Relaxed structures: P-4m2 CdZnTe2(100) [zincblende (110)] on F-43m ScPtSb(110)

1 cell of CdZnTe2(100) on 1 of ScPtSb(110), with [010] along [1-10]; the film is strained by +1.2% and −0.7% in the plane and +0.1% along its normal. The learned potential PET-MAD placed the film on the substrate, for up to three pairs of terminations. DFT then relaxed up to 6 Å on each side of the interface, with the rest of the substrate held and the rest of the film rigid, and the same atoms of each slab alone.

The interface (5 Cd, 10 Pt, 10 Sb, 10 Sc, 10 Te and 5 Zn atoms), relaxed in r2SCAN+rVV10:
50
Lattice="4.482 0 0 0 6.3384 0 0 0 56" pbc="T T F"
Sb 2.244 6.236 6.678
Pt 0.001 1.497 7.041
Sc 2.244 3.084 6.958
Sb 0 3.183 9.11
Pt 2.238 4.739 9.107
Sc 0.001 6.318 9.091
Sb 2.241 0 11.342
Pt 0 1.585 11.342
Sc 2.241 3.169 11.342
Sc 0 0 13.583
Sb 0 3.169 13.583
Pt 2.241 4.754 13.583
Sb 2.241 0 15.824
Pt 0 1.585 15.824
Sc 2.241 3.169 15.824
Sc 0 0 18.065
Sb 0 3.169 18.065
Pt 2.241 4.754 18.065
Sb 2.241 0 20.306
Pt 0 1.585 20.306
Sc 2.241 3.169 20.306
Sb 0.001 3.169 22.547
Pt 2.242 4.755 22.541
Sc 0.001 6.335 22.538
Sb 2.244 0.02 24.747
Pt 0.002 1.569 24.79
Sc 2.244 3.165 24.796
Pt 2.244 4.773 26.876
Sb 0.004 3.188 27.05
Sc 0.004 6.328 26.989
Te 2.247 0.066 29.178
Zn 0.006 1.79 29.267
Cd 2.253 4.727 31.425
Te 0.012 3.035 31.541
Te 2.256 0.092 33.678
Zn 0.015 1.522 33.727
Te 0.018 3.017 35.913
Cd 2.259 4.72 35.912
Te 2.26 0.111 38.13
Zn 0.021 1.554 38.131
Te 0.018 3.017 40.348
Cd 2.259 4.72 40.347
Te 2.26 0.111 42.565
Zn 0.021 1.554 42.566
Te 0.018 3.017 44.784
Cd 2.259 4.72 44.782
Te 2.255 0.129 46.988
Zn 0.016 1.591 47.047
Cd 2.252 4.26 48.64
Te 0.011 2.834 49.35

The strained slab of P-4m2 CdZnTe2(100) [zincblende (110)] alone (5 Cd, 10 Te and 5 Zn atoms), relaxed in r2SCAN+rVV10:
20
Lattice="4.482 0 0 0 6.3384 0 0 0 33.6" pbc="T T F"
Te 2.266 0.001 6.638
Zn 0.023 1.111 7.432
Cd 2.268 4.756 8.961
Te 0.025 3.043 9.172
Te 2.266 0.084 11.276
Zn 0.026 1.529 11.354
Te 0.027 3.024 13.524
Cd 2.268 4.727 13.523
Te 2.269 0.118 15.741
Zn 0.03 1.561 15.742
Te 0.027 3.024 17.959
Cd 2.268 4.727 17.958
Te 2.269 0.118 20.176
Zn 0.03 1.561 20.177
Te 0.027 3.024 22.395
Cd 2.268 4.727 22.393
Te 2.264 0.136 24.599
Zn 0.025 1.598 24.658
Cd 2.26 4.267 26.252
Te 0.02 2.841 26.962

The interface (5 Cd, 10 Pt, 10 Sb, 10 Sc, 10 Te and 5 Zn atoms), relaxed in r2SCAN+rVV10:
50
Lattice="4.482 0 0 0 6.3384 0 0 0 56" pbc="T T F"
Sb 2.244 6.236 6.571
Pt 0.001 1.497 6.934
Sc 2.244 3.084 6.851
Sb 0 3.183 9.003
Pt 2.238 4.739 9
Sc 0.001 6.318 8.984
Sb 2.241 0 11.236
Pt 0 1.585 11.236
Sc 2.241 3.169 11.236
Sc 0 0 13.476
Sb 0 3.169 13.476
Pt 2.241 4.754 13.476
Sb 2.241 0 15.717
Pt 0 1.585 15.717
Sc 2.241 3.169 15.717
Sc 0 0 17.958
Sb 0 3.169 17.958
Pt 2.241 4.754 17.958
Sb 2.241 0 20.199
Pt 0 1.585 20.199
Sc 2.241 3.169 20.199
Sb 0 3.167 22.439
Pt 2.241 4.757 22.437
Sc 0 6.333 22.433
Sb 2.24 0.027 24.651
Pt 4.481 1.563 24.676
Sc 2.24 3.174 24.687
Pt 2.24 4.791 26.783
Sb 4.481 3.199 26.896
Sc 4.481 6.336 26.916
Te 2.236 6.251 29.197
Cd 4.474 1.854 29.324
Zn 2.235 4.894 31.47
Te 4.476 3.456 31.553
Te 2.233 0.005 33.712
Cd 4.474 1.691 33.747
Te 4.474 3.443 35.938
Zn 2.234 4.886 35.939
Te 2.232 0.011 38.156
Cd 4.473 1.714 38.154
Te 4.474 3.443 40.373
Zn 2.234 4.886 40.374
Te 2.232 0.011 42.591
Cd 4.473 1.714 42.59
Te 4.474 3.443 44.808
Zn 2.234 4.886 44.809
Te 2.232 0.075 46.965
Cd 4.476 1.799 47.129
Zn 2.227 4.474 48.692
Te 4.47 3.365 49.472

The strained slab of P-4m2 CdZnTe2(100) [zincblende (110)] alone (5 Cd, 10 Te and 5 Zn atoms), relaxed in r2SCAN+rVV10:
20
Lattice="4.482 0 0 0 6.3384 0 0 0 33.6" pbc="T T F"
Te 2.229 6.144 6.644
Cd 4.47 1.231 7.362
Zn 2.231 4.893 8.939
Te 4.471 3.438 9.016
Cd 4.477 1.705 11.242
Te 2.232 6.336 11.192
Te 4.471 3.452 13.422
Zn 2.231 4.895 13.423
Te 2.229 0.02 15.64
Cd 4.47 1.723 15.639
Te 4.471 3.452 17.857
Zn 2.231 4.895 17.858
Te 2.229 0.02 20.076
Cd 4.47 1.723 20.074
Te 4.471 3.452 22.293
Zn 2.231 4.895 22.293
Te 2.23 0.085 24.45
Cd 4.473 1.808 24.614
Zn 2.224 4.483 26.177
Te 4.468 3.374 26.956
